Relaxed point defects in YNi4As2 (P42/mnm)

Each is one defect in a periodic cell, named by the atoms that it adds and removes. Nearby atoms may have rearranged, and its site needn't be the most stable one. Unless it was free, the lattice is the bulk crystal's, which may come from another functional.

One interstitial H atom (As8HNi16Y4), relaxed in r2SCAN with the lattice free:
29
Lattice="0 0 -7.4666 -7.2488 0 18.6665 0 7.2487 -18.6665" pbc="T T T"
Ni -0.551 4.726 -16.872
Ni -2.443 6.591 -16.859
As -1.968 5.182 -15.012
Ni -0.552 4.8 -13.161
Ni -2.431 6.602 -13.146
As -1.991 5.22 -11.263
Ni -4.186 6.119 -11.282
Ni -1.124 2.976 -11.247
Ni -1.05 2.977 -7.535
Ni -4.175 6.107 -7.528
Y -7.168 7.227 -7.536
As -1.544 1.537 -5.678
Y -3.551 3.609 -5.672
As -5.594 5.643 -5.662
Y -7.182 7.226 -3.803
As -1.507 1.56 -1.929
Y -3.55 3.595 -1.938
As -5.557 5.666 -1.945
Ni -2.915 1.085 -0.082
Ni -5.977 4.227 -0.047
Ni -2.926 1.097 3.672
As -5.133 2.021 3.655
Ni -6.051 4.227 3.665
Ni -4.67 0.602 5.52
Ni -6.549 2.404 5.506
H -7.175 3.602 6.463
As -5.11 1.984 7.404
Ni -4.658 0.613 9.274
Ni -6.55 2.478 9.261
